Relaxed crystal structures

CaTiC (P4/nmm), relaxed in r2SCAN:
{"group": "P4/nmm", "origin": 2, "cell": {"a": 3.136, "c": 10.586}, "sites": [["Ca", "2c", 0.25, 0.25, 0.1576], ["Ti", "2c", 0.25, 0.25, 0.5938], ["C", "2c", 0.25, 0.25, 0.3951]]}

CaTiC (P-3m1), relaxed in r2SCAN:
{"group": "P-3m1", "cell": {"a": 3.327, "c": 11.333}, "sites": [["Ti", "2d", "1/3", "2/3", 0.123], ["C", "2c", 0, 0, 0.1962], ["Ca", "2d", "2/3", "1/3", 0.3462]]}

CaTiC (P4/nmm), relaxed in r2SCAN:
{"group": "P4/nmm", "origin": 2, "cell": {"a": 3.729, "c": 8.635}, "sites": [["Ti", "2a", 0.75, 0.25, 0], ["C", "2c", 0.25, 0.25, 0.121], ["Ca", "2c", 0.25, 0.25, 0.6881]]}

CaTiC (P4/nmm), relaxed in r2SCAN:
{"group": "P4/nmm", "origin": 2, "cell": {"a": 4.324, "c": 87.314}, "sites": [["Ti", "2a", 0.75, 0.25, 0], ["C", "2c", 0.25, 0.25, 0], ["C", "4f", 0.75, 0.25, 0.0248], ["Ti", "2c", 0.25, 0.25, 0.0248], ["Ti", "2c", 0.25, 0.25, 0.9752], ["Ti", "4f", 0.75, 0.25, 0.0496], ["C", "2c", 0.25, 0.25, 0.0496], ["C", "2c", 0.25, 0.25, 0.9504], ["C", "4f", 0.75, 0.25, 0.0744], ["Ti", "2c", 0.25, 0.25, 0.0743], ["Ti", "2c", 0.25, 0.25, 0.9257], ["Ti", "4f", 0.75, 0.25, 0.0989], ["C", "2c", 0.25, 0.25, 0.0993], ["C", "2c", 0.25, 0.25, 0.9007], ["C", "4f", 0.75, 0.25, 0.1242], ["Ti", "2c", 0.25, 0.25, 0.1235], ["Ti", "2c", 0.25, 0.25, 0.8766], ["Ti", "4f", 0.75, 0.25, 0.1476], ["C", "2c", 0.25, 0.25, 0.1497], ["C", "2c", 0.25, 0.25, 0.8504], ["Ca", "2c", 0.25, 0.25, 0.178], ["Ca", "2c", 0.25, 0.25, 0.7946], ["Ca", "2c", 0.25, 0.25, 0.2304], ["Ca", "2c", 0.25, 0.25, 0.7443], ["Ca", "2c", 0.25, 0.25, 0.2813], ["Ca", "2c", 0.25, 0.25, 0.693], ["Ca", "2c", 0.25, 0.25, 0.3327], ["Ca", "2c", 0.25, 0.25, 0.6416], ["Ca", "2c", 0.25, 0.25, 0.3842], ["Ca", "2c", 0.25, 0.25, 0.5901], ["Ca", "2c", 0.25, 0.25, 0.4356], ["Ca", "2c", 0.25, 0.25, 0.5386], ["Ca", "2c", 0.25, 0.25, 0.4871]]}

CaTiC (P4/nmm), relaxed in r2SCAN:
{"group": "P4/nmm", "origin": 2, "cell": {"a": 4.347, "c": 84.458}, "sites": [["C", "2a", 0.75, 0.25, 0], ["Ti", "2c", 0.25, 0.25, 0], ["Ti", "4f", 0.75, 0.25, 0.0256], ["C", "2c", 0.25, 0.25, 0.0256], ["C", "2c", 0.25, 0.25, 0.9744], ["C", "4f", 0.75, 0.25, 0.0511], ["Ti", "2c", 0.25, 0.25, 0.0511], ["Ti", "2c", 0.25, 0.25, 0.9489], ["Ti", "4f", 0.75, 0.25, 0.0766], ["C", "2c", 0.25, 0.25, 0.0767], ["C", "2c", 0.25, 0.25, 0.9233], ["C", "4f", 0.75, 0.25, 0.1024], ["Ti", "2c", 0.25, 0.25, 0.1021], ["Ti", "2c", 0.25, 0.25, 0.8979], ["Ti", "4f", 0.75, 0.25, 0.1274], ["C", "2c", 0.25, 0.25, 0.1281], ["C", "2c", 0.25, 0.25, 0.8719], ["C", "4f", 0.75, 0.25, 0.1542], ["Ti", "2c", 0.25, 0.25, 0.1524], ["Ti", "2c", 0.25, 0.25, 0.8477], ["Ca", "4f", 0.75, 0.25, 0.1839], ["Ca", "2c", 0.25, 0.25, 0.222], ["Ca", "2c", 0.25, 0.25, 0.7501], ["Ca", "2c", 0.25, 0.25, 0.2759], ["Ca", "2c", 0.25, 0.25, 0.6979], ["Ca", "2c", 0.25, 0.25, 0.3284], ["Ca", "2c", 0.25, 0.25, 0.6452], ["Ca", "2c", 0.25, 0.25, 0.3812], ["Ca", "2c", 0.25, 0.25, 0.5924], ["Ca", "2c", 0.25, 0.25, 0.434], ["Ca", "2c", 0.25, 0.25, 0.5396], ["Ca", "2c", 0.25, 0.25, 0.4868]]}

CaTiC (P-3), relaxed in r2SCAN:
{"group": "P-3", "cell": {"a": 6.238, "c": 41.161}, "sites": [["C", "1a", 0, 0, 0], ["C", "3e", 0.5, 0, 0], ["Ti", "2d", "2/3", "1/3", 0.0296], ["Ti", "6g", 0.1614, 0.8386, 0.0293], ["C", "6g", 0.8335, 0.1665, 0.0601], ["Ti", "2c", 0, 0, 0.0907], ["Ti", "6g", 0.5057, 0.0114, 0.0906], ["C", "2d", "2/3", "1/3", 0.12], ["C", "6g", 0.1682, 0.8319, 0.1197], ["Ti", "2d", "1/3", "2/3", 0.1482], ["Ti", "6g", 0.824, 0.1758, 0.1509], ["C", "6g", 0.5029, 0.0065, 0.1792], ["Ca", "2c", 0, 0, 0.2132], ["Ca", "2d", "2/3", "1/3", 0.2187], ["Ca", "2d", "1/3", "2/3", 0.219], ["Ca", "6g", 0.669, -0.0003, 0.3012], ["Ca", "2c", 0, 0, 0.381], ["Ca", "2d", "2/3", "1/3", 0.3806], ["Ca", "2d", "1/3", "2/3", 0.3807], ["Ca", "6g", 0.3336, 0.0001, 0.4601]]}

CaTiC (Cmme), relaxed in r2SCAN:
{"group": "Cmme", "cell": {"a": 6.121, "b": 6.097, "c": 87.773}, "sites": [["C", "4c", 0, 0, 0], ["Ti", "4e", 0.25, 0.25, 0], ["Ti", "8m", 0, 0, 0.0247], ["C", "8n", 0.25, 0.25, 0.0247], ["C", "8m", 0, 0, 0.0494], ["Ti", "8n", 0.25, 0.25, 0.0493], ["Ti", "8m", 0, 0, 0.0739], ["C", "8n", 0.2501, 0.25, 0.0741], ["C", "8m", 0, 0.0002, 0.0988], ["Ti", "8n", 0.2499, 0.25, 0.0984], ["Ti", "8m", 0, 0.0006, 0.1228], ["C", "8n", 0.251, 0.25, 0.1236], ["C", "8m", 0, 0.0037, 0.1492], ["Ti", "8n", 0.2531, 0.25, 0.1468], ["Ca", "4g", 0, 0.25, 0.1767], ["Ca", "4g", 0, 0.25, 0.7946], ["Ca", "4g", 0, 0.25, 0.2312], ["Ca", "4g", 0, 0.25, 0.7436], ["Ca", "4g", 0, 0.25, 0.282], ["Ca", "4g", 0, 0.25, 0.6924], ["Ca", "4g", 0, 0.25, 0.3333], ["Ca", "4g", 0, 0.25, 0.6411], ["Ca", "4g", 0, 0.25, 0.3846], ["Ca", "4g", 0, 0.25, 0.5898], ["Ca", "4g", 0, 0.25, 0.4359], ["Ca", "4g", 0, 0.25, 0.5385], ["Ca", "4g", 0, 0.25, 0.4872]]}
